Relaxed structures: Pd2Au2Zn

In Pd2Au2Zn, every Au atom was replaced by Cu or Ag. Each began in the structure of Pd2Au2Zn, and the atoms and the lattice relaxed within its symmetry.

Pd2Au2Zn (I4/mmm), relaxed in r2SCAN (our DFT code):
{"group": "I4/mmm", "cell": {"a": 2.93, "c": 18.096}, "sites": [["Au", "4e", 0, 0, 0.1938], ["Pd", "4e", 0, 0, 0.4141], ["Zn", "2a", 0, 0, 0]]}

Pd2Au2Zn (I4/mmm), relaxed in PBEsol (our DFT code):
{"group": "I4/mmm", "cell": {"a": 2.9, "c": 18.018}, "sites": [["Au", "4e", 0, 0, 0.1943], ["Pd", "4e", 0, 0, 0.4131], ["Zn", "2a", 0, 0, 0]]}

Pd2Au2Zn (I4/mmm), relaxed in optB88-vdW (VASP):
{"group": "I4/mmm", "cell": {"a": 2.959, "c": 18.247}, "sites": [["Au", "4e", 0, 0, 0.194], ["Pd", "4e", 0, 0, 0.4135], ["Zn", "2a", 0, 0, 0]]}

Pd2Au2Zn (I4/mmm), relaxed in r2SCAN-L (VASP):
{"group": "I4/mmm", "cell": {"a": 2.958, "c": 18.221}, "sites": [["Au", "4e", 0, 0, 0.1936], ["Pd", "4e", 0, 0, 0.4142], ["Zn", "2a", 0, 0, 0]]}

Pd2Au2Zn (I4/mmm), relaxed in HISS (our DFT code):
{"group": "I4/mmm", "cell": {"a": 2.946, "c": 17.973}, "sites": [["Au", "4e", 0, 0, 0.1941], ["Pd", "4e", 0, 0, 0.4141], ["Zn", "2a", 0, 0, 0]]}

Pd2Au2Zn (I4/mmm), relaxed in HSE06 (our DFT code):
{"group": "I4/mmm", "cell": {"a": 2.947, "c": 18.027}, "sites": [["Au", "4e", 0, 0, 0.1942], ["Pd", "4e", 0, 0, 0.4137], ["Zn", "2a", 0, 0, 0]]}

Pd2Au2Zn (I4/mmm), relaxed in LDA (SIESTA):
{"group": "I4/mmm", "cell": {"a": 2.889, "c": 17.689}, "sites": [["Au", "4e", 0, 0, 0.1932], ["Pd", "4e", 0, 0, 0.4141], ["Zn", "2a", 0, 0, 0]]}

Pd2Cu2Zn (I4/mmm), relaxed in PBEsol (our DFT code):
{"group": "I4/mmm", "cell": {"a": 2.888, "c": 15.49}, "sites": [["Cu", "4e", 0, 0, 0.2073], ["Pd", "4e", 0, 0, 0.3971], ["Zn", "2a", 0, 0, 0]]}

Pd2Cu2Zn (I4/mmm), relaxed in optB88-vdW (VASP):
{"group": "I4/mmm", "cell": {"a": 2.937, "c": 15.761}, "sites": [["Cu", "4e", 0, 0, 0.2071], ["Pd", "4e", 0, 0, 0.3972], ["Zn", "2a", 0, 0, 0]]}

Pd2Cu2Zn (I4/mmm), relaxed in r2SCAN-L (VASP):
{"group": "I4/mmm", "cell": {"a": 2.929, "c": 15.687}, "sites": [["Cu", "4e", 0, 0, 0.2073], ["Pd", "4e", 0, 0, 0.3972], ["Zn", "2a", 0, 0, 0]]}

Pd2Cu2Zn (I4/mmm), relaxed in HSE06 (our DFT code):
{"group": "I4/mmm", "cell": {"a": 2.929, "c": 15.677}, "sites": [["Cu", "4e", 0, 0, 0.2062], ["Pd", "4e", 0, 0, 0.3982], ["Zn", "2a", 0, 0, 0]]}

Pd2Cu2Zn (I4/mmm), relaxed in LDA (SIESTA):
{"group": "I4/mmm", "cell": {"a": 2.845, "c": 15.37}, "sites": [["Cu", "4e", 0, 0, 0.207], ["Pd", "4e", 0, 0, 0.3973], ["Zn", "2a", 0, 0, 0]]}

Pd2Ag2Zn (I4/mmm), relaxed in optB88-vdW (VASP):
{"group": "I4/mmm", "cell": {"a": 2.955, "c": 18.105}, "sites": [["Ag", "4e", 0, 0, 0.1948], ["Pd", "4e", 0, 0, 0.4127], ["Zn", "2a", 0, 0, 0]]}

Pd2Ag2Zn (I4/mmm), relaxed in r2SCAN-L (VASP):
{"group": "I4/mmm", "cell": {"a": 2.954, "c": 18.101}, "sites": [["Ag", "4e", 0, 0, 0.1944], ["Pd", "4e", 0, 0, 0.4134], ["Zn", "2a", 0, 0, 0]]}

Pd2Ag2Zn (I4/mmm), relaxed in HISS (our DFT code):
{"group": "I4/mmm", "cell": {"a": 2.958, "c": 17.939}, "sites": [["Ag", "4e", 0, 0, 0.1937], ["Pd", "4e", 0, 0, 0.4145], ["Zn", "2a", 0, 0, 0]]}

Pd2Ag2Zn (I4/mmm), relaxed in HSE06 (our DFT code):
{"group": "I4/mmm", "cell": {"a": 2.959, "c": 17.956}, "sites": [["Ag", "4e", 0, 0, 0.1939], ["Pd", "4e", 0, 0, 0.414], ["Zn", "2a", 0, 0, 0]]}

Pd2Ag2Zn (I4/mmm), relaxed in LDA (SIESTA):
{"group": "I4/mmm", "cell": {"a": 2.873, "c": 17.589}, "sites": [["Ag", "4e", 0, 0, 0.1947], ["Pd", "4e", 0, 0, 0.4127], ["Zn", "2a", 0, 0, 0]]}

Pd2Cu2Zn (I4/mmm), held on the lattice of Pd2Au2Zn, relaxed in r2SCAN (our DFT code):
{"group": "I4/mmm", "cell": {"a": 2.93, "c": 18.096}, "sites": [["Cu", "4e", 0, 0, 0.2038], ["Pd", "4e", 0, 0, 0.3994], ["Zn", "2a", 0, 0, 0]]}

Pd2Cu2Zn (I4/mmm), held on the lattice of Pd2Au2Zn, relaxed in PBEsol (our DFT code):
{"group": "I4/mmm", "cell": {"a": 2.9, "c": 18.019}, "sites": [["Cu", "4e", 0, 0, 0.2036], ["Pd", "4e", 0, 0, 0.3986], ["Zn", "2a", 0, 0, 0]]}

Pd2Cu2Zn (I4/mmm), held on the lattice of Pd2Au2Zn, relaxed in optB88-vdW (VASP):
{"group": "I4/mmm", "cell": {"a": 2.959, "c": 18.247}, "sites": [["Cu", "4e", 0, 0, 0.2032], ["Pd", "4e", 0, 0, 0.3993], ["Zn", "2a", 0, 0, 0]]}

Pd2Cu2Zn (I4/mmm), held on the lattice of Pd2Au2Zn, relaxed in r2SCAN-L (VASP):
{"group": "I4/mmm", "cell": {"a": 2.958, "c": 18.221}, "sites": [["Cu", "4e", 0, 0, 0.2037], ["Pd", "4e", 0, 0, 0.3995], ["Zn", "2a", 0, 0, 0]]}

Pd2Cu2Zn (I4/mmm), held on the lattice of Pd2Au2Zn, relaxed in HSE06 (our DFT code):
{"group": "I4/mmm", "cell": {"a": 2.947, "c": 18.028}, "sites": [["Cu", "4e", 0, 0, 0.2007], ["Pd", "4e", 0, 0, 0.4024], ["Zn", "2a", 0, 0, 0]]}

Pd2Cu2Zn (I4/mmm), held on the lattice of Pd2Au2Zn, relaxed in LDA (SIESTA):
{"group": "I4/mmm", "cell": {"a": 2.889, "c": 17.693}, "sites": [["Cu", "4e", 0, 0, 0.2048], ["Pd", "4e", 0, 0, 0.398], ["Zn", "2a", 0, 0, 0]]}
